Relaxed structures from a DFT study of one Ta atom on free-standing pristine monolayer 1H-MoTe2

They can include metastable forms and reference structures, such as a clean host or a free molecule. Learned potentials proposed many of the starting structures, and made any amorphous part.

A slab (21 Mo, 1 Ta and 42 Te atoms, net moment 3 μB), relaxed in r2SCAN+rVV10:
64
Lattice="15.928 3.0653 0 -10.6187 12.2614 0 0 0 18" pbc="T T F"
Te 5.308 1.056 6.391
Te -3.541 4.116 6.382
Te -0.008 4.113 6.392
Te 3.538 4.113 6.391
Te 7.077 4.116 6.382
Te 10.62 4.12 6.382
Te 14.154 4.119 6.391
Te -5.317 7.188 6.391
Te -1.781 7.194 6.386
Te 1.764 7.172 6.386
Te 5.311 7.187 6.382
Te 8.844 7.187 6.383
Te 3.547 10.248 6.392
Te 7.079 10.249 6.392
Te -3.544 10.259 6.392
Te 0.011 10.253 6.386
Te -1.775 13.316 6.382
Te 1.774 13.318 6.391
Te 1.767 1.029 6.478
Te -7.103 10.264 6.48
Te 5.33 13.328 6.479
Mo -0.05 2.091 8.207
Mo 3.583 2.092 8.206
Mo 7.076 2.074 8.186
Mo 10.609 2.074 8.177
Mo 1.764 5.132 8.19
Mo 5.311 5.149 8.177
Mo 8.848 5.141 8.175
Mo 12.389 5.141 8.186
Mo -1.779 5.151 8.179
Mo -3.548 8.214 8.19
Mo -0.002 8.206 8.179
Mo 3.533 8.195 8.18
Mo 7.077 8.209 8.186
Mo 10.622 8.201 8.178
Mo 5.318 11.224 8.208
Mo 8.839 11.225 8.208
Mo -5.274 11.305 8.208
Mo -1.759 11.272 8.18
Mo 1.778 11.273 8.191
Mo 3.501 14.368 8.207
Mo -8.851 11.273 8.305
Te 5.332 1.07 10.017
Te -3.543 4.12 9.978
Te -0.024 4.15 9.99
Te 7.082 4.125 9.973
Te 10.61 4.12 9.973
Te 14.131 4.133 10.017
Te 3.556 4.151 9.99
Te -5.293 7.154 9.991
Te -1.773 7.192 9.978
Te 1.762 7.179 9.978
Te 5.308 7.183 9.978
Te 8.85 7.178 9.973
Te 0.006 10.247 9.978
Te 3.523 10.216 9.991
Te 7.079 10.221 10.018
Te -3.504 10.253 9.991
Te -1.77 13.316 9.978
Te 1.732 13.315 9.991
Te 1.768 1.197 10.063
Te -6.961 10.182 10.061
Te 5.187 13.245 10.062
Ta -8.852 11.276 11.618

A slab (21 Mo, 1 Ta and 42 Te atoms, net moment 3 μB), relaxed in r2SCAN+rVV10:
64
Lattice="15.928 3.0653 0 -10.6187 12.2614 0 0 0 18" pbc="T T F"
Te 1.777 1.245 7.125
Te -0.002 4.22 7.116
Te 3.546 4.285 7.109
Te -3.437 10.113 7.086
Te 5.144 13.143 7.104
Te 1.57 13.185 7.093
Te 10.598 4.049 7.22
Te 7.049 4.077 7.199
Te -5.28 7.107 7.219
Te -1.779 7.107 7.192
Te 8.852 7.142 7.218
Te 12.402 7.095 7.191
Te 1.748 7.196 7.184
Te 5.322 7.198 7.213
Te -7.028 10.123 7.213
Te -0.051 10.169 7.197
Te 3.467 10.201 7.217
Te 7.056 10.222 7.17
Te -1.858 13.247 7.205
Te 14.204 3.986 7.31
Te -5.411 13.217 7.296
Mo 7.036 2.042 9
Mo 0.04 2.355 9
Mo 3.47 2.434 9
Mo -1.771 5.082 9
Mo 5.303 5.143 9
Mo 8.813 5.082 9
Mo 12.375 5.079 9
Mo 1.764 5.182 9
Mo -0.032 8.136 9
Mo 10.663 8.125 9
Mo -3.483 8.166 9
Mo 3.499 8.17 9
Mo 7.088 8.214 9
Mo -5.059 10.937 9
Mo 5.277 11.149 9
Mo 8.827 11.123 9
Mo -1.821 11.186 9
Mo 1.658 11.227 9
Ta -10.26 11.956 9
Mo -7.39 12.104 9
Mo 3.224 13.986 9
Mo -0.075 14.236 9
Te 14.204 3.986 10.691
Te -5.411 13.217 10.704
Te 10.598 4.049 10.78
Te 7.049 4.077 10.801
Te -5.28 7.107 10.782
Te -1.779 7.107 10.808
Te 8.852 7.142 10.782
Te 12.402 7.095 10.809
Te 1.748 7.196 10.816
Te 5.322 7.198 10.787
Te -7.028 10.123 10.787
Te -0.051 10.169 10.803
Te 3.467 10.201 10.783
Te 7.056 10.222 10.83
Te -1.858 13.247 10.795
Te 1.777 1.246 10.875
Te -0.002 4.22 10.884
Te 3.546 4.285 10.891
Te -3.437 10.113 10.914
Te 5.144 13.143 10.896
Te 1.57 13.185 10.908

A slab (21 Mo, 1 Ta and 42 Te atoms, net moment 3 μB), relaxed in r2SCAN+rVV10:
64
Lattice="15.928 3.0653 0 -10.6187 12.2614 0 0 0 18" pbc="T T F"
Te 1.562 13.207 7.042
Te 0.011 4.273 7.061
Te -6.918 10.108 7.065
Te 1.83 1.043 7.226
Te -3.523 4.087 7.203
Te 3.54 4.138 7.217
Te 7.053 4.096 7.201
Te 10.576 4.071 7.198
Te 14.09 4.123 7.2
Te -5.262 7.111 7.192
Te 8.871 7.129 7.207
Te -1.775 7.173 7.208
Te 1.793 7.206 7.194
Te 5.327 7.198 7.206
Te -3.527 10.212 7.194
Te -0.05 10.188 7.18
Te 7.188 10.172 7.151
Te 5.298 13.181 7.225
Te -5.312 13.269 7.198
Te -1.831 13.276 7.212
Te 3.519 10.288 7.272
Mo 7.035 2.045 9
Mo 3.603 2.087 9
Mo 0.003 2.502 9
Mo -1.741 5.126 9
Mo 8.832 5.083 9
Mo 12.312 5.125 9
Mo 1.738 5.17 9
Mo 5.313 5.157 9
Mo -6.996 8.151 9
Mo -3.543 8.179 9
Mo 0.004 8.176 9
Mo 3.539 8.195 9
Mo 7.132 8.184 9
Mo 10.653 8.157 9
Mo -8.461 10.974 9
Mo 5.491 11.1 9
Mo -5.303 11.205 9
Mo -1.787 11.214 9
Mo 1.603 11.306 9
Mo 3.047 14.116 9
Mo -0.049 14.289 9
Ta 5.277 15.303 9
Te 3.519 10.288 10.728
Te 1.829 1.043 10.774
Te -3.523 4.087 10.797
Te 3.54 4.138 10.783
Te 7.053 4.096 10.799
Te 10.576 4.071 10.802
Te 14.09 4.123 10.8
Te -5.262 7.111 10.808
Te 8.871 7.129 10.793
Te -1.775 7.173 10.792
Te 1.793 7.206 10.806
Te 5.327 7.198 10.794
Te -3.527 10.212 10.806
Te -0.05 10.188 10.82
Te 7.188 10.172 10.849
Te 5.298 13.181 10.774
Te -5.312 13.269 10.802
Te -1.831 13.276 10.788
Te 0.011 4.273 10.939
Te -6.918 10.108 10.935
Te 1.562 13.207 10.957

A slab (21 Mo, 1 Ta and 42 Te atoms, net moment 3 μB), relaxed in r2SCAN+rVV10:
64
Lattice="15.928 3.0653 0 -10.6187 12.2614 0 0 0 18" pbc="T T F"
Te 1.768 1.067 6.104
Te 14.147 4.164 6.091
Te -7.042 10.195 6.112
Te 3.495 10.187 6.088
Te 7.134 10.183 6.102
Te 1.71 13.26 6.088
Te -3.546 4.12 6.199
Te 3.539 4.113 6.189
Te 7.079 4.089 6.206
Te 1.74 7.143 6.19
Te 8.865 7.135 6.195
Te -1.775 7.157 6.207
Te -3.524 10.204 6.197
Te -1.796 13.273 6.194
Te -0.004 4.077 6.312
Te 10.641 4.073 6.301
Te -5.322 7.166 6.317
Te 5.308 7.176 6.292
Te 0.018 10.226 6.314
Te -5.329 13.271 6.292
Te 5.288 13.284 6.408
Mo 5.308 10.966 7.92
Mo -8.647 11.359 7.939
Mo 3.285 14.458 7.912
Mo -0.005 1.9 8.003
Mo 3.436 2.097 7.996
Mo 7.128 2.072 8.02
Mo -1.837 5.15 8.035
Mo 1.835 5.15 8.026
Mo 5.303 5.054 8.02
Mo 8.803 5.138 8.025
Mo 12.491 5.175 8.008
Mo -0.002 8.1 8.032
Mo 10.611 8.107 8.033
Mo -3.482 8.214 8.04
Mo 3.434 8.239 7.997
Mo 7.176 8.233 8.003
Mo -5.318 11.126 8.005
Mo -1.835 11.277 8.028
Mo 1.91 11.322 8
Mo 8.724 11.31 8.016
Mo 0.005 14.179 8.006
Ta 5.241 13.27 9.291
Te 0.003 4.048 9.739
Te 10.649 4.065 9.726
Te 5.305 7.188 9.724
Te 0.043 10.245 9.733
Te -5.342 13.269 9.729
Te 1.756 0.977 9.848
Te 3.536 4.084 9.846
Te 7.074 4.087 9.842
Te -5.346 7.173 9.753
Te 3.575 10.247 9.849
Te 14.175 4.044 9.854
Te -3.538 4.091 9.861
Te -1.77 7.156 9.866
Te 1.771 7.161 9.853
Te 8.845 7.152 9.854
Te -7.14 10.237 9.858
Te -3.55 10.221 9.86
Te 7.034 10.265 9.858
Te -1.774 13.281 9.851
Te 1.83 13.292 9.857
Te 5.448 13.202 11.913

A slab (21 Mo, 1 Ta and 42 Te atoms, net moment 3 μB), relaxed in r2SCAN+rVV10:
64
Lattice="15.928 3.0653 0 -10.6187 12.2614 0 0 0 18" pbc="T T F"
Te 5.085 13.181 7.002
Te 3.495 4.288 7.069
Te -3.404 10.102 7.069
Te 5.293 1.04 7.215
Te 1.695 1.083 7.242
Te -0.041 4.092 7.193
Te 6.996 4.125 7.222
Te 10.531 4.07 7.203
Te 14.074 4.054 7.211
Te -5.322 7.121 7.2
Te -1.789 7.112 7.212
Te 12.348 7.118 7.207
Te 1.719 7.169 7.201
Te 5.278 7.21 7.185
Te 8.808 7.16 7.209
Te -7.066 10.153 7.24
Te 0.014 10.192 7.182
Te 3.486 10.194 7.203
Te 7.02 10.224 7.201
Te -1.829 13.226 7.224
Te 1.678 13.276 7.205
Mo -0.131 2.082 9
Mo 7.066 2.076 9.002
Mo 3.512 2.507 9.001
Mo -1.796 5.078 9
Mo 1.741 5.125 9.001
Mo 8.782 5.125 9.001
Mo 12.307 5.07 9
Mo 5.194 5.206 9.002
Mo -3.548 8.163 9.001
Mo -0.028 8.177 9.001
Mo 3.5 8.168 9.001
Mo 7.03 8.199 9.001
Mo 10.6 8.163 9.001
Ta -9.305 10.99 9
Mo -4.933 11.017 9.001
Mo -1.763 11.116 9.001
Mo 8.819 11.141 9
Mo 1.734 11.231 9.001
Mo 5.233 11.241 9
Mo -7.108 12.262 9.001
Mo -0.08 14.286 9.001
Mo 3.466 14.256 9
Te 5.293 1.039 10.787
Te 1.694 1.083 10.758
Te -0.041 4.091 10.808
Te 6.996 4.125 10.781
Te 10.531 4.07 10.799
Te 14.074 4.054 10.789
Te -5.323 7.121 10.801
Te -1.789 7.111 10.789
Te 12.348 7.118 10.794
Te 1.719 7.169 10.801
Te 5.278 7.21 10.817
Te 8.808 7.161 10.793
Te -7.067 10.153 10.761
Te 0.014 10.192 10.82
Te 3.486 10.195 10.798
Te 7.019 10.224 10.799
Te -1.829 13.225 10.779
Te 1.679 13.276 10.797
Te 3.494 4.288 10.933
Te -3.404 10.102 10.933
Te 5.085 13.181 10.998

A slab (21 Mo and 42 Te atoms), relaxed in r2SCAN+rVV10:
63
Lattice="15.928 3.0653 0 -10.6187 12.2614 0 0 0 18" pbc="T T F"
Te 3.516 4.228 7.104
Te -3.449 10.133 7.104
Te 1.677 1.118 7.184
Te 14.154 4.048 7.226
Te 7.026 4.057 7.209
Te 10.583 4.051 7.214
Te -0.008 4.156 7.164
Te -5.256 7.083 7.176
Te -1.769 7.127 7.201
Te 8.837 7.13 7.207
Te 12.388 7.106 7.203
Te 1.746 7.185 7.196
Te 5.303 7.177 7.212
Te -7.044 10.093 7.19
Te -0.001 10.222 7.215
Te 3.507 10.21 7.174
Te 7.061 10.231 7.213
Te 5.234 13.245 7.206
Te -1.841 13.257 7.2
Te 1.71 13.262 7.169
Te -5.469 13.203 7.311
Mo 7.019 2.015 9
Mo -0.066 2.192 9
Mo 3.398 2.378 9
Mo -1.77 5.093 9
Mo 1.764 5.145 9
Mo 5.266 5.118 9
Mo 8.803 5.084 9
Mo 12.366 5.074 9
Mo 10.631 8.137 9
Mo -3.523 8.155 9
Mo -0.021 8.172 9
Mo 3.506 8.185 9
Mo 7.082 8.18 9
Mo -5.098 10.966 9
Mo 8.936 11.104 9
Mo -1.805 11.212 9
Mo 1.773 11.25 9
Mo 5.235 11.18 9
Mo -7.486 12.035 9
Mo 3.429 14.244 9
Mo -0.06 14.253 9
Te -5.469 13.203 10.689
Te 1.677 1.118 10.816
Te 14.154 4.048 10.774
Te 7.026 4.057 10.791
Te 10.583 4.051 10.786
Te -0.008 4.156 10.836
Te -5.255 7.083 10.824
Te -1.769 7.127 10.799
Te 8.837 7.13 10.793
Te 12.388 7.106 10.797
Te 1.746 7.185 10.804
Te 5.303 7.177 10.788
Te -7.044 10.093 10.81
Te -0.001 10.222 10.785
Te 3.507 10.21 10.826
Te 7.061 10.231 10.787
Te 5.234 13.245 10.794
Te -1.841 13.257 10.8
Te 1.71 13.262 10.831
Te 3.516 4.228 10.896
Te -3.449 10.133 10.896
